Relaxed structures: I-42d AgGaTe2(103) on P63/mmc MoS2(0001)

1 cell of AgGaTe2(103) on 8 of MoS2(0001), with [010] along [11-20]; the film is strained by +0.5% and −2.1% in the plane and +0.7% along its normal. The learned potential PET-MAD placed the film on the substrate, for up to three pairs of terminations. DFT then relaxed up to 6 Å on each side of the interface, with the rest of the substrate held and the rest of the film rigid, and the same atoms of each slab alone.

The strained slab of I-42d AgGaTe2(103) alone (14 Ag, 14 Ga and 28 Te atoms), relaxed in r2SCAN+rVV10:
56
Lattice="-6.3495 0 0 3.1748 -10.9977 0 0 0 38.4" pbc="T T F"
Te -3.556 -5.635 7.352
Te 2.238 -9.939 7.95
Ag 0.739 -4.237 8.165
Ag 1.162 -7.468 8.603
Ga -2.131 -0.575 9.379
Te -1.167 -2.984 9.495
Ga -2.671 -5.18 9.717
Te -1.017 -7.192 10.247
Ag -2.978 -9.276 10.362
Te -4.088 -0.286 11.048
Ag 0.68 -2.511 11.522
Te -4.153 -4.77 11.86
Ga 0.537 -6.753 12.319
Te 2.073 -8.836 12.767
Ga 0.586 -10.944 13.203
Te -0.978 -1.951 13.69
Ag -2.613 -4.141 14.053
Te -0.857 -6.223 14.479
Ag -2.615 -8.306 14.897
Te -0.986 -10.498 15.264
Ga -5.765 -1.51 15.761
Te -4.277 -3.618 16.186
Ga 0.586 -5.726 16.621
Te 2.197 -7.731 17.108
Ag 0.562 -9.921 17.472
Te -0.857 -1.005 17.898
Ag -2.615 -3.089 18.316
Te -0.986 -5.28 18.683
Ga -2.59 -7.29 19.179
Te -1.102 -9.398 19.604
Ga -5.764 -0.509 20.04
Te -4.153 -2.513 20.527
Ag 0.562 -4.703 20.89
Te -4.032 -6.785 21.316
Ag 0.56 -8.869 21.734
Te -0.986 -0.063 22.101
Ga -2.59 -2.072 22.598
Te -1.102 -4.181 23.023
Ga -2.589 -6.289 23.458
Te -0.978 -8.293 23.945
Ag -2.613 -10.483 24.309
Te -4.031 -1.568 24.735
Ag 0.56 -3.651 25.153
Te -4.152 -5.857 25.562
Ga 0.561 -7.865 26.016
Te 2.125 -9.933 26.458
Ga -2.59 -0.986 26.887
Te -1.103 -3.158 27.3
Ag -2.713 -5.347 27.923
Te -0.922 -7.471 28.138
Ag -2.749 -9.588 28.807
Ga -5.379 -2.865 28.79
Te -4.044 -0.693 29.052
Ga 1.079 -7.182 29.773
Te -4.311 -4.778 30.15
Te 2.171 -8.956 31.063

The interface (14 Ag, 14 Ga, 32 Mo, 64 S and 28 Te atoms), relaxed in r2SCAN+rVV10:
152
Lattice="-6.3495 0 0 3.1748 -10.9977 0 0 0 61.44" pbc="T T F"
S -1.589 -10.08 6.774
S 1.586 -10.08 6.774
S -3.176 -7.33 6.774
S -0.001 -7.33 6.774
S -4.763 -4.581 6.774
S -1.589 -4.581 6.774
S -3.176 -1.832 6.774
S -0.001 -1.832 6.774
Mo -3.177 -9.164 8.329
Mo -0.002 -9.164 8.329
Mo -1.59 -6.415 8.329
Mo 1.585 -6.415 8.329
Mo -3.177 -3.666 8.329
Mo -0.002 -3.666 8.329
Mo -4.764 -0.916 8.329
Mo -1.59 -0.916 8.329
S -1.589 -10.079 9.885
S 1.585 -10.079 9.885
S -3.177 -7.33 9.885
S -0.002 -7.33 9.885
S -4.764 -4.58 9.885
S -1.589 -4.58 9.885
S -3.177 -1.831 9.885
S -0.002 -1.831 9.885
S -3.175 -9.165 12.935
S 0 -9.165 12.935
S -1.587 -6.415 12.935
S 1.587 -6.415 12.935
S -3.175 -3.666 12.935
S 0 -3.666 12.935
S -4.762 -0.916 12.935
S -1.587 -0.916 12.935
Mo -1.587 -10.081 14.491
Mo 1.587 -10.081 14.491
Mo -3.175 -7.332 14.491
Mo 0 -7.332 14.491
Mo -4.762 -4.582 14.491
Mo -1.587 -4.582 14.491
Mo -3.175 -1.833 14.491
Mo 0 -1.833 14.491
S -3.175 -9.165 16.046
S 0 -9.165 16.046
S -1.587 -6.415 16.046
S 1.587 -6.415 16.046
S -3.175 -3.666 16.046
S 0 -3.666 16.046
S -4.762 -0.916 16.046
S -1.587 -0.916 16.046
S -1.587 -10.081 19.136
S 1.587 -10.081 19.136
S -3.175 -7.332 19.136
S 0 -7.332 19.136
S -4.762 -4.582 19.136
S -1.587 -4.582 19.136
S -3.175 -1.833 19.136
S 0 -1.833 19.136
Mo -3.175 -9.165 20.692
Mo 0 -9.165 20.692
Mo -1.587 -6.415 20.692
Mo 1.587 -6.415 20.692
Mo -3.175 -3.666 20.692
Mo 0 -3.666 20.692
Mo -4.762 -0.916 20.692
Mo -1.587 -0.916 20.692
S -1.587 -10.081 22.247
S 1.587 -10.081 22.247
S -3.175 -7.332 22.247
S 0 -7.332 22.247
S -4.762 -4.582 22.247
S -1.587 -4.582 22.247
S -3.175 -1.833 22.247
S 0 -1.833 22.247
S -3.162 -9.174 25.314
S 0.016 -9.171 25.311
S -1.575 -6.423 25.305
S 1.605 -6.422 25.304
S -3.16 -3.67 25.302
S 0.015 -3.681 25.294
S -4.742 -0.914 25.295
S -1.577 -0.914 25.295
Mo 0.016 -1.842 26.832
Mo -1.571 -10.088 26.867
Mo 1.6 -10.09 26.871
Mo -3.16 -7.339 26.862
Mo 0.015 -7.333 26.858
Mo -4.747 -4.587 26.857
Mo -1.573 -4.587 26.857
Mo -3.159 -1.836 26.855
S -3.159 -9.172 28.43
S 0.014 -9.161 28.419
S -1.575 -6.417 28.413
S 1.606 -6.416 28.409
S -3.159 -3.668 28.415
S 0.015 -3.666 28.41
S -4.759 -0.934 28.402
S -1.557 -0.939 28.399
Te -3.026 -0.295 31.369
Te 0.138 -6.925 31.811
Ga -0.816 -9.275 32.368
Te 0.557 -2.874 32.877
Ga -0.867 -4.995 33.203
Ag -1.171 -0.767 33.341
Te -2.844 -9.47 33.959
Ag 1.648 -7.371 34.079
Te -2.938 -5.283 34.698
Ga -4.431 -3.11 35.127
Te -2.908 -1.057 35.573
Ga -1.29 -9.98 36.013
Te 0.335 -7.973 36.477
Ag -1.286 -5.77 36.856
Te 0.47 -3.688 37.282
Ag -1.288 -1.605 37.7
Te -2.834 -10.411 38.067
Ga 1.911 -8.401 38.564
Te -2.95 -6.293 38.989
Ga -4.437 -4.185 39.425
Te -2.826 -2.18 39.911
Ag -1.286 -10.988 40.275
Te 0.47 -8.906 40.701
Ag -1.288 -6.822 41.119
Te 0.34 -4.631 41.486
Ga -1.264 -2.621 41.982
Te -6.125 -0.513 42.408
Ga 1.912 -9.402 42.843
Te -2.826 -7.398 43.33
Ag -4.461 -5.208 43.694
Te -2.705 -3.126 44.119
Ag -4.463 -1.042 44.537
Te 0.34 -9.848 44.904
Ga -1.264 -7.839 45.401
Te 0.224 -5.731 45.826
Ga -1.263 -3.622 46.262
Te 0.349 -1.618 46.748
Ag 1.888 -10.425 47.112
Te -2.705 -8.343 47.538
Ag -4.463 -6.26 47.956
Te -2.834 -4.068 48.323
Ga -4.439 -2.059 48.819
Te 0.224 -10.948 49.245
Ga -1.31 -8.868 49.696
Te 0.361 -6.893 50.153
Ag -1.156 -4.636 50.477
Te 0.407 -2.407 50.965
Ag -1.631 -0.427 51.644
Te -2.873 -9.316 51.759
Ga 1.844 -7.293 52.301
Te -3.006 -5.094 52.504
Ga -3.992 -2.682 52.651
Ag -0.717 -9.551 53.432
Ag -1.086 -6.373 53.827
Te -2.796 -1.039 54.078
Te 0.973 -7.768 54.678

The strained slab of I-42d AgGaTe2(103) alone (14 Ag, 14 Ga and 28 Te atoms), relaxed in r2SCAN+rVV10:
56
Lattice="-6.3495 0 0 3.1748 -10.9977 0 0 0 38.4" pbc="T T F"
Te -2.787 -0.046 7.321
Te 0.195 -6.892 8.271
Ga -0.727 -9.311 8.635
Te 0.442 -2.813 9.365
Ga -0.867 -5 9.643
Ag -1.432 -0.711 9.592
Te -2.745 -9.582 10.256
Ag 1.777 -7.481 10.478
Te -2.954 -5.281 11.099
Ga -4.437 -3.099 11.524
Te -2.892 -1.053 11.946
Ga -1.278 -9.979 12.391
Te 0.36 -7.976 12.847
Ag -1.276 -5.772 13.243
Te 0.48 -3.69 13.668
Ag -1.278 -1.607 14.086
Te -2.824 -10.413 14.454
Ga 1.921 -8.403 14.95
Te -2.94 -6.295 15.375
Ga -4.427 -4.187 15.811
Te -2.816 -2.182 16.297
Ag -1.276 -10.99 16.661
Te 0.48 -8.908 17.087
Ag -1.278 -6.825 17.505
Te 0.351 -4.633 17.872
Ga -1.253 -2.623 18.369
Te -6.115 -0.515 18.794
Ga 1.923 -9.405 19.229
Te -2.816 -7.4 19.716
Ag -4.451 -5.21 20.08
Te -2.695 -3.128 20.506
Ag -4.453 -1.045 20.924
Te 0.351 -9.851 21.291
Ga -1.253 -7.841 21.787
Te 0.235 -5.733 22.212
Ga -1.252 -3.625 22.648
Te 0.359 -1.62 23.135
Ag 1.899 -10.428 23.498
Te -2.695 -8.346 23.924
Ag -4.453 -6.262 24.342
Te -2.824 -4.071 24.709
Ga -4.428 -2.061 25.206
Te 0.235 -10.951 25.631
Ga -1.299 -8.87 26.083
Te 0.372 -6.896 26.54
Ag -1.145 -4.638 26.863
Te 0.417 -2.409 27.352
Ag -1.621 -0.429 28.03
Te -2.862 -9.318 28.145
Ga 1.854 -7.295 28.688
Te -2.996 -5.097 28.891
Ga -3.982 -2.684 29.037
Ag -0.707 -9.554 29.818
Ag -1.076 -6.375 30.213
Te -2.786 -1.041 30.464
Te 0.984 -7.77 31.064
